Relaxed structures: I-42m NiSi3P4(102) on P3121 GaAsO4(01-12)

1 cell of NiSi3P4(102) on 1 of GaAsO4(01-12), with [010] along [2-1-10]; the film is strained by −2.4% and −4.4% in the plane and +3.1% along its normal. The learned potential PET-MAD placed the film on the substrate, for up to three pairs of terminations. DFT then relaxed up to 6 Å on each side of the interface, with the rest of the substrate held and the rest of the film rigid, and the same atoms of each slab alone.

The interface (18 As, 18 Ga, 13 Ni, 72 O, 52 P and 39 Si atoms), relaxed in r2SCAN+rVV10:
212
Lattice="4.9258 0 0 0 14.2574 0 0 0 57.6" pbc="T T F"
O 3.5 9.54 6.585
O 4.348 3.028 6.789
O 4.255 0.207 7.33
O 1.82 7.431 7.286
O 1.969 4.442 7.766
As 2.764 8.754 7.777
As 3.611 4.113 7.902
O 4.353 5.613 7.924
O 2.089 12.904 7.902
Ga 4.755 1.777 8.136
O 4.473 11.758 8.219
Ga 1.178 6.071 8.252
As 3.688 13.233 8.309
Ga 1.285 11.439 8.611
O 1.647 9.729 8.72
O 3.76 8.214 9.085
O 3.791 2.99 9.206
O 1.172 1.303 9.313
O 3.817 13.797 9.903
O 1.324 6.549 10.032
O 1.691 11.88 10.624
O 4.203 4.917 10.776
Ga 3.58 8.741 10.797
As 1.05 1.697 10.974
O 4.439 10.4 11.137
O 1.795 3.166 11.272
As 0.291 6.144 11.294
Ga 2.761 13.332 11.302
O 1.924 9.167 11.481
O 4.407 1.822 11.559
Ga 3.562 3.468 11.668
As 1.092 10.605 11.658
O 1.708 0.421 11.876
O 4.231 7.393 11.862
O 1.287 5.69 12.565
O 3.792 12.87 12.72
O 1.329 11.101 13.261
O 3.75 4.023 13.416
O 1.768 2.32 14.119
O 4.171 9.292 14.105
Ga 1.099 6.245 14.313
As 3.555 13.366 14.323
O 4.292 0.614 14.575
O 1.931 7.856 14.647
As 2.742 3.58 14.699
Ga 0.264 10.709 14.699
O 4.292 6.546 14.824
O 1.931 13.562 14.752
Ga 1.099 0.915 15.086
As 3.555 8.052 15.075
O 1.768 4.84 15.28
O 4.171 12.126 15.294
O 3.75 3.137 15.983
O 1.329 10.317 16.138
O 3.792 8.548 16.679
O 1.287 1.47 16.834
O 1.708 6.739 17.523
O 4.231 14.025 17.537
Ga 3.562 3.692 17.731
As 1.092 10.813 17.741
O 1.829 12.319 17.993
As 0.279 1.027 18.117
O 4.394 5.303 18.065
Ga 2.727 8.156 18.117
O 1.829 3.994 18.241
O 4.394 11.009 18.17
As 1.092 5.499 18.493
Ga 3.562 12.62 18.504
O 4.231 2.288 18.698
O 1.708 9.573 18.711
O 1.287 0.585 19.401
O 3.792 7.764 19.555
O 1.329 5.995 20.097
O 3.75 13.175 20.251
O 4.171 4.187 20.941
O 1.768 11.472 20.954
Ga 1.126 1.188 21.135
As 3.576 8.276 21.144
O 4.313 9.772 21.423
O 1.979 2.769 21.478
Ga 0.239 5.612 21.5
O 1.956 8.469 21.545
As 2.734 12.741 21.517
O 4.333 1.482 21.677
Ga 1.123 10.051 21.925
As 3.581 2.971 21.96
O 4.208 7.062 22.109
O 1.769 14.003 22.084
O 3.708 12.257 22.802
O 1.357 5.272 22.896
O 3.87 3.502 23.541
O 1.287 10.292 23.762
O 2.065 1.771 24.162
O 4.611 0.335 24.485
As 0.927 5.676 24.471
O 3.871 8.965 24.527
Ga 3.72 12.972 24.495
O 4.194 5.875 24.693
O 1.602 7.178 24.877
As 1.26 0.584 25.007
As 0.139 10.062 24.959
O 1.984 13.321 25.018
Ga 2.885 3.224 25.118
Ga 3.347 7.387 25.393
O 4.458 11.567 25.407
O 1.515 4.45 25.46
O 0.917 9.467 26.399
O 1.253 1.408 26.526
P 3.885 3.4 27.345
P 3.66 14.209 27.466
P 3.968 7.165 27.601
Si 0.156 1.554 27.78
Si 0.127 9.093 27.856
P 3.506 10.699 27.903
Ni 4.428 5.207 28.355
Si 4.415 12.581 28.599
Si 2.821 3.53 29.419
Si 2.692 6.938 29.484
P 1.561 1.581 29.605
P 1.27 5.199 29.557
Ni 2.825 14.02 29.55
P 1.284 8.701 29.763
Si 2.495 10.526 29.835
P 1.356 12.462 29.78
Si 0.239 1.68 31.482
Si 0.172 5.212 31.544
P 3.798 7.019 31.48
P 3.795 14.183 31.474
P 3.772 3.41 31.568
Ni 0.132 8.728 31.56
P 3.876 10.478 31.602
Si 0.139 12.371 31.619
P 1.306 8.774 33.344
P 1.397 1.709 33.405
Ni 2.648 3.424 33.424
P 1.401 5.141 33.44
Si 2.639 6.989 33.424
Si 2.621 10.555 33.422
Si 2.639 14.12 33.423
P 1.308 12.334 33.504
P 3.769 3.423 35.226
Si 0.176 1.637 35.306
Si 0.158 5.203 35.304
Si 0.176 8.769 35.305
P 3.86 10.615 35.287
Ni 0.185 12.33 35.306
P 3.864 14.047 35.322
P 3.771 6.983 35.386
P 1.306 12.329 37.108
Si 2.639 3.417 37.187
P 1.397 5.264 37.169
Ni 2.648 6.979 37.188
P 1.401 8.695 37.204
Si 2.639 10.543 37.188
Si 2.621 14.109 37.186
P 1.308 1.631 37.268
P 3.769 6.978 38.99
Ni 0.185 1.627 39.07
P 3.864 3.344 39.086
Si 0.176 5.192 39.07
Si 0.158 8.758 39.068
Si 0.176 12.323 39.069
P 3.86 14.17 39.051
P 3.771 10.537 39.15
P 1.306 1.626 40.872
P 1.397 8.818 40.934
Si 2.621 3.406 40.95
P 1.308 5.186 41.032
Si 2.639 6.972 40.951
Ni 2.648 10.533 40.952
P 1.401 12.25 40.968
Si 2.639 14.098 40.952
Si 0.176 1.62 42.833
P 3.86 3.467 42.816
Ni 0.185 5.182 42.834
P 3.864 6.898 42.85
Si 0.176 8.746 42.834
P 3.769 10.532 42.754
Si 0.158 12.312 42.832
P 3.771 14.092 42.914
P 1.306 5.181 44.636
P 1.401 1.547 44.732
Si 2.639 3.395 44.716
Si 2.621 6.961 44.714
Si 2.639 10.526 44.715
P 1.397 12.373 44.698
Ni 2.648 14.088 44.716
P 1.308 8.741 44.796
Ni 0.09 8.748 46.495
Si 0.212 1.617 46.618
Si 0.217 5.148 46.588
P 3.851 6.981 46.596
P 3.801 10.488 46.622
Si 0.12 12.325 46.578
P 3.738 14.135 46.556
P 3.794 3.38 46.671
P 1.218 8.787 48.28
P 1.465 1.754 48.485
P 1.429 5.044 48.482
Si 2.538 7.013 48.476
P 1.221 12.286 48.532
Si 2.64 10.529 48.587
Si 2.638 14.042 48.602
Ni 2.966 3.422 48.732
Si 4.473 1.819 49.722
Si 4.476 5.003 49.723
Ni 4.455 12.286 49.795
Si 0.255 8.699 50.34
P 3.653 6.964 50.384
P 3.712 10.402 50.512
P 3.696 14.171 50.513
P 3.893 3.421 51.059

The strained slab of I-42m NiSi3P4(102) alone (13 Ni, 52 P and 39 Si atoms), relaxed in r2SCAN+rVV10:
104
Lattice="4.9258 0 0 0 14.2574 0 0 0 38.4" pbc="T T F"
P 3.809 14.198 7.231
P 3.604 3.447 7.716
P 3.854 7.255 7.718
P 3.813 10.672 7.95
Si 4.461 1.573 8.526
Ni 4.377 5.321 8.537
Si 4.523 12.688 8.592
Si 4.74 8.854 8.946
Ni 2.99 14.2 9.529
Si 2.829 6.794 9.633
Si 2.656 3.558 9.681
P 1.46 1.582 9.786
P 1.208 5.26 9.753
Si 2.617 10.664 9.816
P 1.456 12.606 9.821
P 1.658 8.714 10.047
Ni 0.128 8.827 11.547
P 3.797 14.223 11.586
Si 0.219 1.714 11.666
P 3.751 3.448 11.728
Si 0.154 5.237 11.718
P 3.837 7.056 11.669
P 3.897 10.615 11.693
Si 0.224 12.464 11.709
P 1.394 1.76 13.543
P 1.303 8.825 13.481
Ni 2.645 3.475 13.561
P 1.397 5.191 13.577
Si 2.636 7.039 13.561
Si 2.617 10.605 13.559
P 1.304 12.385 13.641
Si 2.635 14.17 13.56
Si 0.173 1.688 15.443
P 3.766 3.473 15.363
Si 0.154 5.254 15.441
Si 0.172 8.819 15.442
P 3.857 10.666 15.424
Ni 0.182 12.38 15.443
P 3.767 7.033 15.523
P 3.86 14.097 15.459
P 1.303 12.379 17.245
Si 2.635 3.468 17.325
P 1.394 5.314 17.307
Ni 2.645 7.029 17.325
P 1.397 8.746 17.341
Si 2.636 10.594 17.325
Si 2.617 14.159 17.323
P 1.304 1.682 17.405
P 3.766 7.028 19.127
Ni 0.182 1.678 19.207
P 3.86 3.394 19.223
Si 0.173 5.242 19.207
Si 0.154 8.808 19.205
Si 0.172 12.374 19.206
P 3.857 14.22 19.189
P 3.767 10.588 19.288
P 1.303 1.677 21.009
Si 2.617 3.457 21.087
Si 2.635 7.022 21.088
P 1.394 8.869 21.071
Ni 2.645 10.584 21.089
P 1.397 12.3 21.105
Si 2.636 14.148 21.089
P 1.304 5.236 21.169
P 3.766 10.583 22.891
Si 0.172 1.671 22.971
P 3.857 3.517 22.953
Ni 0.182 5.232 22.971
P 3.86 6.949 22.987
Si 0.173 8.797 22.972
Si 0.154 12.363 22.969
P 3.767 14.142 23.052
P 1.303 5.231 24.773
P 1.394 12.423 24.835
P 1.397 1.597 24.869
Si 2.636 3.445 24.854
Si 2.617 7.011 24.851
P 1.304 8.791 24.933
Si 2.635 10.577 24.853
Ni 2.645 14.138 24.853
Ni 0.087 8.798 26.632
Si 0.213 5.198 26.725
P 3.847 7.031 26.733
Si 0.117 12.375 26.716
P 3.735 14.185 26.693
Si 0.209 1.667 26.755
P 3.791 3.43 26.808
P 3.797 10.538 26.759
P 1.215 8.838 28.417
P 1.461 1.804 28.622
P 1.426 5.095 28.619
Si 2.535 7.063 28.613
Si 2.637 10.579 28.724
P 1.217 12.336 28.669
Si 2.635 14.092 28.739
Ni 2.963 3.472 28.869
Si 4.47 1.87 29.859
Si 4.473 5.053 29.86
Ni 4.452 12.337 29.932
P 3.65 7.014 30.521
Si 0.252 8.749 30.478
P 3.708 10.452 30.649
P 3.693 14.221 30.65
P 3.89 3.471 31.196
